Relaxed surfaces of Ag2CdSiO4 (I-4)

Miller indices refer to the conventional cell with roughly a = 5.9 Å, c = 6.4 Å. A slab's termination, or an adsorbate's site, needn't be the most stable one. Unless it was free, the lattice is the bulk crystal's, which may come from another functional.

A (100) slab with CO added as an adsorbate (12 Ag, 1 C, 6 Cd, 25 O and 6 Si atoms), relaxed in HSE06+D4 with the first 28 atoms held:
50
Lattice="5.8367 6.2445 0 -5.8367 6.2445 0 0 0 22.2483" pbc="T T F"
O -5.143 6.798 6.039
O 0.693 6.798 6.039
O -0.898 2.859 6.066
O -0.898 9.104 6.066
Ag -0.056 4.79 6.175
Ag -0.056 11.034 6.175
Si -0.174 1.673 6.922
Si -0.174 7.918 6.922
Ag -2.98 3.318 6.973
Ag 2.857 3.318 6.973
Cd -3.267 6.709 7.066
Cd 2.569 6.709 7.066
O -1.305 7.069 7.759
O 4.531 7.069 7.759
O 0.95 2.315 7.963
O 0.95 8.559 7.963
O -3.801 5.633 8.868
O 2.036 5.633 8.868
O -1.913 3.733 8.992
O -1.913 9.978 8.992
Ag 0 0 9.874
Cd 0 3.122 9.874
Si -2.918 4.683 9.874
Si 2.918 4.683 9.874
Ag 0 6.245 9.874
Ag -2.918 7.806 9.874
Ag 2.918 7.806 9.874
Cd 0 9.367 9.874
O 1.871 10.008 10.709
O 1.89 3.78 10.769
O 3.907 5.574 10.818
O -1.963 5.548 10.877
O -0.937 2.188 11.678
O -0.827 8.355 11.651
O 1.377 6.889 12.003
O -4.393 7.292 12.077
Cd 3.317 6.586 12.636
Cd -2.436 6.797 12.584
Ag -2.767 3.267 12.669
Si 0.123 1.65 12.829
Ag 2.557 3.552 12.817
Si 0.273 7.828 12.758
Ag 0.249 10.97 13.422
O 5.187 6.651 13.595
O 1.021 9.03 13.554
Ag -0.158 4.807 13.748
O -0.649 6.855 13.749
O 0.517 2.858 13.825
C -2.263 9.943 14.59
O -2.039 9.842 15.684

A (100) slab (8 Ag, 4 Cd, 16 O and 4 Si atoms), relaxed in r2SCAN with the first 12 atoms held:
32
Lattice="5.8197 0 0 0 6.3988 0 0 0 25.1586" pbc="T T F"
Ag 0 0 11.124
Ag 2.91 1.6 11.124
Cd 0 3.199 11.124
Si 2.91 4.799 11.124
O 1.895 3.852 11.997
O 3.783 5.746 12.139
O 4.947 2.547 13.02
O 1.015 0.653 13.161
Cd 2.91 0 14.034
Si 0 1.6 14.034
Ag 2.91 3.199 14.034
Ag 0 4.799 14.034
O 0.555 0.486 7.378
O 4.897 2.879 7.382
Ag 5.661 4.851 7.532
Si 5.571 1.665 8.238
Ag 2.818 3.293 8.314
Cd 2.462 0.421 8.376
O 4.404 0.889 9.104
O 0.916 2.272 9.26
O 1.942 5.662 10.122
O 3.945 3.87 10.273
O 4.784 0.67 14.886
O 0.968 2.463 15.036
O 1.994 5.472 15.899
O 4.326 4.088 16.055
Ag 0.092 0.094 16.844
Cd 0.448 3.621 16.782
Si 3.159 4.865 16.92
Ag 3.069 1.651 17.627
O 2.355 3.685 17.781
O 3.833 6.078 17.777

A (001) slab (16 Ag, 8 Cd, 32 O and 8 Si atoms), relaxed in r2SCAN with the first 20 atoms held:
64
Lattice="8.2303 0 0 0 8.2303 0 0 0 27.1976" pbc="T T F"
Si 2.058 2.058 11.999
Ag 6.173 2.058 11.999
Ag 2.058 6.173 11.999
Si 6.173 6.173 11.999
O 3.392 1.958 12.946
O 0.723 2.158 12.946
O 7.507 6.073 12.946
O 4.838 6.273 12.946
Ag 0 0 13.599
Cd 4.115 0 13.599
Cd 0 4.115 13.599
Ag 4.115 4.115 13.599
O 6.073 0.723 14.252
O 6.273 3.392 14.252
O 1.958 4.838 14.252
O 2.158 7.507 14.252
Ag 2.058 2.058 15.198
Si 6.173 2.058 15.198
Si 2.058 6.173 15.198
Ag 6.173 6.173 15.198
Ag 0 0 7.595
O 5.892 0.926 7.563
O 2.338 7.304 7.563
Cd 4.115 0 7.673
O 5.842 3.624 8.132
O 2.389 4.606 8.132
Ag 1.035 3.065 8.481
Ag 7.196 5.165 8.481
Si 6.135 2.13 8.685
Si 2.095 6.1 8.685
O 7.695 1.801 9.157
O 0.535 6.43 9.157
Cd 4.115 4.115 9.915
O 5.096 1.979 9.956
O 3.134 6.251 9.956
Ag 4.115 0 10.506
Cd 0 0 10.577
Ag 0 4.115 10.836
O 1.931 0.699 11.086
O 2.158 3.427 11.078
O 6.073 4.804 11.078
O 6.299 7.532 11.086
O 7.542 1.944 16.108
O 4.808 2.127 16.108
O 3.423 6.104 16.108
O 0.689 6.286 16.108
Ag 4.115 0 16.411
Ag 0 4.115 16.532
Cd 4.115 4.115 16.741
Cd 0 0 16.942
O 2.16 3.095 17.275
O 6.071 5.135 17.275
O 1.904 0.503 17.954
O 6.326 7.727 17.954
Si 2.082 2.031 18.533
Si 6.148 6.199 18.533
Ag 5.139 1.036 18.816
Ag 3.091 7.194 18.816
O 3.461 2.165 19.437
Cd 0 4.115 19.425
O 4.769 6.065 19.437
O 0.798 2.327 19.484
O 7.432 5.904 19.484
Ag 4.115 4.115 19.605

A (001) slab (24 Ag, 12 Cd, 48 O and 12 Si atoms), relaxed in r2SCAN with the first 28 atoms held:
96
Lattice="8.2303 0 0 0 8.2303 0 0 0 33.5964" pbc="T T F"
O 6.073 0.723 14.252
O 6.273 3.392 14.252
O 1.958 4.838 14.252
O 2.158 7.507 14.252
Ag 2.058 2.058 15.198
Si 6.173 2.058 15.198
Si 2.058 6.173 15.198
Ag 6.173 6.173 15.198
O 7.507 1.958 16.145
O 4.838 2.158 16.145
O 3.392 6.073 16.145
O 0.723 6.273 16.145
Cd 0 0 16.798
Ag 4.115 0 16.798
Ag 0 4.115 16.798
Cd 4.115 4.115 16.798
O 1.958 0.723 17.451
O 2.158 3.392 17.451
O 6.073 4.838 17.451
O 6.273 7.507 17.451
Si 2.058 2.058 18.398
Ag 6.173 2.058 18.398
Ag 2.058 6.173 18.398
Si 6.173 6.173 18.398
O 3.392 1.958 19.345
O 0.723 2.158 19.345
O 7.507 6.073 19.345
O 4.838 6.273 19.345
Ag 0 0 7.625
O 5.904 0.9 7.615
O 2.326 7.33 7.615
Cd 4.115 0 7.748
O 5.859 3.602 8.156
O 2.372 4.628 8.156
Ag 1.034 3.08 8.548
Ag 7.196 5.15 8.548
Si 6.151 2.112 8.728
Si 2.079 6.119 8.728
O 7.71 1.792 9.203
O 0.52 6.438 9.203
Cd 4.115 4.115 9.844
O 5.1 1.967 9.985
O 3.13 6.264 9.985
Cd 0 0 10.642
Ag 4.115 0 10.632
Ag 0 4.115 10.902
O 1.957 0.71 11.103
O 2.276 3.435 11.095
O 5.955 4.795 11.095
O 6.274 7.52 11.103
Si 1.983 2.091 11.988
Ag 6.096 2.229 12.034
Ag 2.135 6.001 12.034
Si 6.247 6.139 11.988
O 0.493 2.222 12.694
O 7.737 6.009 12.694
O 3.151 1.965 13.154
O 5.079 6.265 13.154
Ag 4.115 4.115 13.291
Cd 4.115 0 13.562
Ag 0 0 13.729
Cd 0 4.115 13.817
Ag 0 0 19.847
Cd 4.115 0 19.85
Cd 0 4.115 19.993
Ag 4.115 4.115 20.126
O 6.272 3.139 20.467
O 1.958 5.092 20.467
O 6.079 0.467 20.858
O 2.151 7.763 20.858
Si 6.236 1.932 21.6
Ag 2.019 1.951 21.605
Si 1.995 6.299 21.6
Ag 6.211 6.279 21.605
O 7.637 1.943 22.455
O 4.91 2.15 22.541
O 3.32 6.08 22.541
O 0.593 6.287 22.455
Ag 4.115 0 22.776
Ag 0 4.115 22.876
Cd 4.115 4.115 23.115
Cd 0 0 23.401
O 2.164 3.069 23.636
O 6.066 5.161 23.636
O 1.914 0.482 24.361
O 6.316 7.748 24.361
Si 2.073 2.022 24.908
Si 6.157 6.208 24.908
Ag 5.111 1.058 25.193
Ag 3.12 7.172 25.193
O 3.43 2.179 25.837
O 0.759 2.311 25.823
Cd 0 4.115 25.79
O 7.471 5.919 25.823
O 4.8 6.052 25.837
Ag 4.115 4.115 25.984

A (100) slab (12 Ag, 6 Cd, 24 O and 6 Si atoms), relaxed in r2SCAN with the first 16 atoms held:
48
Lattice="5.8197 0 0 0 6.3988 0 0 0 30.9782" pbc="T T F"
O 4.947 2.547 13.02
O 1.015 0.653 13.161
Cd 2.91 0 14.034
Si 0 1.6 14.034
Ag 2.91 3.199 14.034
Ag 0 4.799 14.034
O 4.805 0.653 14.907
O 0.873 2.547 15.049
O 2.037 5.746 15.93
O 3.924 3.852 16.071
Ag 0 0 16.944
Ag 2.91 1.6 16.944
Cd 0 3.199 16.944
Si 2.91 4.799 16.944
O 1.895 3.852 17.817
O 3.783 5.746 17.959
O 0.447 0.554 7.421
O 4.776 2.954 7.481
Ag 5.564 4.918 7.563
Si 5.438 1.703 8.289
Ag 2.707 3.454 8.374
Cd 2.301 0.535 8.56
O 4.286 0.907 9.144
O 0.798 2.267 9.331
O 1.726 5.402 10.014
O 3.75 3.752 10.514
Cd 5.808 3.298 11.099
Ag 5.706 6.341 11.093
Si 2.719 4.822 11.187
Ag 3.037 1.721 11.411
O 3.589 5.971 11.968
O 1.722 4.058 12.246
O 1.188 0.859 18.732
O 5.141 2.772 19.01
Ag 5.692 4.921 19.567
Si 0.191 1.622 19.791
Cd 2.922 0.099 19.879
Ag 3.023 3.141 19.885
O 4.979 0.553 20.465
O 1.184 2.203 20.964
O 2.111 5.467 21.647
O 4.444 4.106 21.835
Cd 0.609 3.734 22.419
Ag 0.203 0.255 22.604
Si 3.291 4.902 22.689
Ag 3.166 1.719 23.415
O 3.954 6.154 23.497
O 2.463 3.754 23.558

A (103) slab (12 Ag, 6 Cd, 24 O and 6 Si atoms), relaxed in r2SCAN with the first 19 atoms held:
48
Lattice="5.8197 0 0 2.9098 9.2973 0 0 0 26.8412" pbc="T T F"
O 3.924 4.347 11.205
Ag 5.82 6.586 11.394
O 3.783 8.691 11.63
O 1.895 2.708 11.806
Ag 2.91 0.571 11.894
Si 2.91 3.853 12.395
O 2.037 5.132 12.935
Cd 2.91 7.136 12.896
O 6.834 8.18 13.208
Ag 5.82 1.121 13.396
O 3.783 3.227 13.633
O 4.805 6.541 13.809
Ag 5.82 4.404 13.897
Si 5.82 7.687 14.398
Cd 2.91 1.672 14.898
O 4.947 8.965 14.938
O 1.015 2.716 15.211
Ag 2.91 4.954 15.399
O 6.693 7.06 15.636
Ag 3.523 5.896 7.42
O 1.798 4.759 7.464
O 5.527 6.491 7.771
O 5.249 3.796 8.074
Ag 6.466 2.093 8.279
Si 6.247 5.087 8.266
Ag 3.109 3.437 8.98
Cd 5.843 8.214 9.049
O 1.298 0.292 9.182
O 7.877 8.067 9.683
O 6.569 5.214 9.887
Ag 3.046 6.114 10.168
Si 3.009 9.258 10.299
O 5.009 1.266 10.641
Cd 5.84 3.315 10.916
Ag 2.85 8.143 15.513
O 4.802 1.117 16.021
Si 5.811 2.342 16.434
O 4.918 3.636 16.874
O 4.071 7.285 17.34
Ag 2.899 3.001 17.622
O 0.948 1.854 17.71
O 2.144 5.32 17.674
Ag 6.213 7.937 17.718
Cd 5.873 5.202 18.098
Cd 3.229 9.251 18.238
Si 3.158 6.394 18.425
O 8.021 7.605 19.081
O 4.212 5.602 19.343

A (112) slab (10 Ag, 5 Cd, 20 O and 5 Si atoms), relaxed in r2SCAN with the first 16 atoms held:
40
Lattice="5.2125 0 0 0 8.2303 0 0 0 26.8792" pbc="T T F"
O 2.4 6.073 12.102
O 0.466 0.723 12.252
O 0.624 3.392 12.374
O 3.541 2.158 12.989
Ag 2.57 0 13.061
Si 5.176 2.058 13.061
Cd 2.57 4.115 13.061
Ag 5.176 6.173 13.061
O 0.436 1.958 14.628
O 3.715 4.838 14.777
O 3.873 7.507 14.9
O 1.578 6.273 15.515
Cd 0.606 0 15.587
Ag 3.213 2.058 15.587
Ag 0.606 4.115 15.587
Si 3.213 6.173 15.587
O 2.419 2.25 7.546
O 4.535 0.658 7.634
O 4.749 3.473 7.559
Si 3.955 2.15 8.041
Ag 3.691 6.943 8.113
Cd 1.432 4.003 8.206
Ag 1.334 0.454 8.419
O 2.501 5.453 9.368
O 3.975 2.181 9.734
O 2.383 7.924 10.243
Ag 4.58 4.26 10.35
Cd 4.533 0.16 10.516
O 0.233 6.324 10.567
Si 1.874 6.402 10.581
Ag 1.964 2.296 10.746
O 1.813 2.882 16.969
O 3.656 5.966 17.192
Ag 5.075 7.258 18
O 1.228 0.571 18.178
O 4.689 2.581 18.242
Si 1.048 2.23 18.283
Cd 3.2 4.143 18.261
Ag 3.388 0.926 19.016
O 1.912 2.853 19.511

A (110) slab (12 Ag, 6 Cd, 24 O and 6 Si atoms), relaxed in r2SCAN with the first 20 atoms held:
48
Lattice="6.3988 0 0 0 8.2303 0 0 0 26.7454" pbc="T T F"
Cd 0 0 11.315
Ag 3.199 0 11.315
Ag 0 4.115 11.315
Cd 3.199 4.115 11.315
O 3.852 2.158 12.038
O 0.653 6.273 12.038
O 5.746 0.723 13.273
O 2.547 4.838 13.273
Ag 1.6 2.058 13.373
Si 4.799 2.058 13.373
Si 1.6 6.173 13.373
Ag 4.799 6.173 13.373
O 5.746 3.392 13.473
O 2.547 7.507 13.473
O 3.852 1.958 14.707
O 0.653 6.073 14.707
Ag 0 0 15.43
Cd 3.199 0 15.43
Cd 0 4.115 15.43
Ag 3.199 4.115 15.43
Ag 2.279 4.622 7.778
O 3.755 6.308 7.933
Cd 4.028 0.454 8.067
O 0.82 2.858 8.102
Ag 5.163 2.944 8.626
O 2.032 0.507 8.756
Si 1.688 2.037 9.223
O 3.136 2.88 9.321
O 5.848 5.108 9.314
Si 4.665 6.212 9.296
Ag 1.368 6.586 9.387
O 5.376 7.711 9.446
O 3.655 6.072 10.591
O 0.956 1.977 10.69
O 0.956 2.138 16.055
O 3.655 6.274 16.155
O 5.376 4.634 17.299
O 3.136 1.235 17.424
Ag 1.368 5.759 17.359
Si 4.665 6.134 17.45
O 5.848 7.237 17.431
Si 1.688 2.078 17.523
O 2.032 3.608 17.989
Ag 5.163 1.171 18.119
O 0.82 1.257 18.644
Cd 4.028 3.661 18.679
O 3.755 6.037 18.812
Ag 2.279 7.724 18.968

A (111) slab (12 Ag, 6 Cd, 24 O and 6 Si atoms), relaxed in r2SCAN with the first 19 atoms held:
48
Lattice="8.2303 0 0 4.1151 7.6078 0 0 0 25.553" pbc="T T F"
O 8.953 2.181 10.93
O 10.388 4.442 10.916
O 3.392 2.073 11.098
O 6.073 0.307 11.431
Si 2.058 2.923 11.526
Ag 6.173 2.923 11.526
Cd 4.115 0.465 12.392
Ag 8.23 0.465 12.392
O 6.273 7.133 12.647
O 4.838 4.872 12.661
O 7.507 4.764 12.829
O 1.958 2.998 13.161
Si 6.173 5.614 13.257
Ag 10.288 5.614 13.257
Ag 4.115 3.156 14.122
Cd 8.23 3.156 14.122
O 6.273 2.216 14.377
O 8.953 7.563 14.391
O 11.623 7.455 14.56
O 6.376 6.501 7.59
O 7.621 4.16 7.793
O 4.807 4.359 7.757
Ag 4.369 6.966 7.9
Si 6.244 4.972 8.217
Ag 9.372 5.371 8.159
Cd 8.219 2.412 8.884
Ag 4.15 2.819 9.075
O 10.928 6.666 9.13
Ag 2.297 0.578 9.23
O 6.243 1.689 9.202
O 8.449 7.398 9.562
Si 5.859 0.239 9.8
O 6.158 5.026 9.888
Cd 4.095 5.325 10.485
Ag 8.27 5.393 10.738
Ag 1.9 0.749 14.669
O 6.148 5.752 14.91
Si 6.166 0.701 14.971
Cd 4.182 5.663 15.609
Ag 8.587 5.698 15.599
O 2.873 2.384 15.76
O 8.833 3.613 16.507
O 5.942 0.726 16.643
Si 2.198 3.389 16.902
O 2.801 4.887 16.878
Ag 7.498 2.12 17.048
Cd 4.152 1.487 17.399
O 2.554 2.529 18.25

A (110) slab (20 Ag, 10 Cd, 40 O and 10 Si atoms), relaxed in r2SCAN with the first 28 atoms held:
80
Lattice="6.3988 0 0 0 8.2303 0 0 0 34.9756" pbc="T T F"
O 5.746 3.392 13.473
O 2.547 7.507 13.473
O 3.852 1.958 14.707
O 0.653 6.073 14.707
Ag 0 0 15.43
Cd 3.199 0 15.43
Cd 0 4.115 15.43
Ag 3.199 4.115 15.43
O 0.653 2.158 16.153
O 3.852 6.273 16.153
O 2.547 0.723 17.388
O 5.746 4.838 17.388
Si 1.6 2.058 17.488
Ag 4.799 2.058 17.488
Ag 1.6 6.173 17.488
Si 4.799 6.173 17.488
O 2.547 3.392 17.588
O 5.746 7.507 17.588
O 0.653 1.958 18.823
O 3.852 6.073 18.823
Cd 0 0 19.545
Ag 3.199 0 19.545
Ag 0 4.115 19.545
Cd 3.199 4.115 19.545
O 3.852 2.158 20.268
O 0.653 6.273 20.268
O 5.746 0.723 21.503
O 2.547 4.838 21.503
Ag 2.336 4.716 7.818
O 0.938 2.948 7.989
O 3.833 6.334 8.009
Cd 3.974 0.393 8.176
Ag 5.284 2.939 8.498
O 1.863 0.457 8.692
Si 1.746 2.036 9.074
O 3.29 2.661 9.123
O 5.874 5.135 9.41
Si 4.618 6.161 9.449
Ag 1.359 6.561 9.605
O 5.144 7.711 9.796
O 1.14 2.188 10.607
O 3.52 5.771 10.605
Cd 0.149 0.297 11.311
Cd 2.9 3.788 11.275
Ag 3.163 8.215 11.35
Ag 6.11 4.166 11.401
O 3.921 2.04 12.034
O 0.566 6.437 12.062
Ag 4.725 6.179 13.08
O 2.447 4.808 13.215
O 5.844 0.764 13.326
Si 4.822 2.041 13.386
Si 1.559 6.188 13.352
Ag 1.615 2.047 13.649
Ag 1.615 2.068 21.326
Si 4.822 2.074 21.59
O 5.844 3.351 21.649
Si 1.559 6.158 21.623
O 2.447 7.537 21.761
Ag 4.725 6.166 21.896
O 3.921 2.075 22.941
O 0.566 5.908 22.914
Ag 3.163 4.131 23.626
Ag 6.11 8.18 23.575
Cd 2.9 0.327 23.7
Cd 0.149 3.819 23.665
O 1.14 1.927 24.368
O 3.52 6.574 24.37
O 5.144 4.634 25.18
Ag 1.359 5.785 25.371
Si 4.618 6.185 25.527
O 5.874 7.211 25.566
O 3.29 1.454 25.853
Si 1.746 2.079 25.902
O 1.863 3.658 26.283
Ag 5.284 1.176 26.478
Cd 3.974 3.722 26.8
O 0.938 1.167 26.986
O 3.833 6.011 26.966
Ag 2.336 7.63 27.158
